Relaxed surfaces of AuIn7Ga8Al16O48 (P2)

Miller indices refer to the conventional cell with roughly a = 8.8 Å, b = 10.1 Å, c = 11.5 Å, beta = 115.3°. A slab's termination, or an adsorbate's site, needn't be the most stable one. Unless it was free, the lattice is the bulk crystal's, which may come from another functional.

A (100) slab (32 Al, 2 Au, 16 Ga, 14 In and 96 O atoms), relaxed in r2SCAN with the first 80 atoms held:
160
Lattice="10.0376 0 0 0 11.5806 0 0 0 28.5321" pbc="T T F"
Al 9.214 1.154 11.24
Al 0.768 4.007 11.23
O 4.255 6.998 11.247
Al 9.335 6.958 11.25
O 5.747 9.862 11.235
O 4.315 1.204 11.266
O 5.771 4.135 11.289
Al 0.726 9.911 11.255
O 7.482 1.668 11.399
O 0.562 2.255 11.377
O 2.495 4.533 11.42
O 9.509 5.215 11.371
O 7.589 7.421 11.389
O 0.557 8.159 11.407
O 9.342 10.977 11.425
O 2.49 10.329 11.454
Ga 3.045 0.263 12.304
In 6.068 0.263 12.304
In 3.967 3.155 12.309
Ga 7.018 3.169 12.341
Ga 3.011 6.053 12.304
In 6.072 6.053 12.304
Ga 7.018 8.938 12.268
In 3.967 8.951 12.299
O 9.342 1.13 13.183
O 2.49 1.778 13.155
O 0.557 3.948 13.202
O 7.589 4.685 13.22
O 9.509 6.892 13.238
O 2.495 7.573 13.188
O 0.562 9.851 13.231
O 7.482 10.439 13.21
O 5.771 7.971 13.319
O 4.315 10.903 13.343
Al 0.726 2.196 13.353
O 5.747 2.244 13.374
O 4.255 5.109 13.362
Al 9.335 5.149 13.359
Al 0.768 8.099 13.379
Al 9.214 10.952 13.368
O 0.657 1.961 15.153
Al 5.768 2.224 15.25
Al 4.21 5.09 15.234
Al 5.797 7.988 15.212
O 0.738 8.09 15.245
Al 4.293 10.899 15.23
O 9.278 10.906 15.236
O 9.471 5.158 15.318
O 5.612 0.478 15.376
O 4.41 3.35 15.386
O 5.531 6.255 15.364
O 7.523 8.462 15.424
O 4.504 9.162 15.357
O 7.506 2.707 15.49
O 2.432 5.538 15.46
O 2.572 11.358 15.454
In 8.998 1.265 16.23
Ga 1.953 1.299 16.259
Au 1.052 4.211 16.296
Ga 8.12 4.211 16.296
Ga 1.953 7.123 16.333
In 1.053 10.001 16.296
Ga 8.021 10.001 16.296
In 8.998 7.156 16.362
O 2.432 2.883 17.132
O 7.506 5.715 17.102
O 2.572 8.644 17.138
O 5.531 2.167 17.228
O 4.41 5.071 17.206
O 5.612 7.943 17.216
O 4.504 10.841 17.235
O 7.523 11.54 17.168
O 0.738 0.332 17.347
O 9.471 3.264 17.274
Al 5.768 6.197 17.342
Al 5.797 0.433 17.38
Al 4.21 3.332 17.358
O 0.657 6.461 17.439
Al 4.293 9.103 17.363
O 9.278 9.097 17.356
O 5.396 4.34 6.868
O 4.643 7.263 6.918
O 4.672 1.425 6.952
O 2.904 9.749 7.086
Al 5.739 5.983 7.237
O 5.724 10.06 7.178
Al 5.826 0.205 7.322
O 0.651 0.281 7.27
Al 4.299 3.086 7.259
O 9.382 3.188 7.285
O 0.686 6.16 7.307
O 7.44 6.461 7.333
Al 4.394 8.932 7.251
O 7.522 0.667 7.352
O 2.592 3.586 7.355
O 9.486 8.827 7.372
Ga 2.015 10.91 8.069
In 1.029 2.186 8.178
Ga 8.131 2.182 8.193
Ga 1.933 5.093 8.199
In 8.985 5.066 8.21
Au 1.014 7.94 8.24
In 9.072 10.856 8.205
Ga 8.123 7.907 8.28
O 2.589 0.85 9.029
O 7.427 3.686 9.029
O 2.535 6.679 9.024
O 4.601 2.933 9.114
O 5.367 5.793 9.083
O 4.613 8.719 9.111
O 7.57 9.488 9.112
O 5.491 0.069 9.154
O 0.941 9.837 9.291
O 9.212 1.175 9.383
O 0.849 4.075 9.361
O 9.017 6.79 9.441
Al 4.199 7.059 9.432
Al 5.876 9.925 9.357
Al 4.23 1.242 9.453
Al 5.813 4.136 9.475
Al 0.816 0.36 19.153
O 5.86 0.43 19.249
O 4.141 3.32 19.217
Al 9.313 3.295 19.174
O 5.848 6.192 19.214
Al 0.799 6.256 19.181
Al 9.219 9.089 19.158
O 4.219 9.096 19.252
O 9.648 1.59 19.461
O 7.641 3.711 19.456
O 0.414 4.575 19.507
O 0.39 10.28 19.549
O 2.442 0.81 19.566
O 2.439 6.608 19.625
O 9.636 7.455 19.617
O 7.598 9.497 19.608
Ga 3.081 2.335 20.44
In 6.039 2.327 20.4
In 4.023 5.231 20.435
Ga 6.988 5.222 20.366
Ga 3.11 8.131 20.453
In 6.038 8.121 20.46
In 4.009 11.021 20.453
Ga 6.943 11.02 20.453
O 7.612 0.974 21.233
O 7.602 6.743 21.238
O 4.355 1.369 21.34
Al 9.314 1.436 21.308
O 2.435 3.866 21.255
O 5.734 4.233 21.284
Al 0.738 4.375 21.343
O 2.438 9.657 21.251
O 4.372 7.14 21.361
Al 9.303 7.255 21.434
Al 0.725 10.12 21.398
O 5.684 10.051 21.371
O 9.63 3.107 21.559
O 0.406 0.208 21.693
O 0.366 5.984 21.783
O 9.661 8.887 21.847
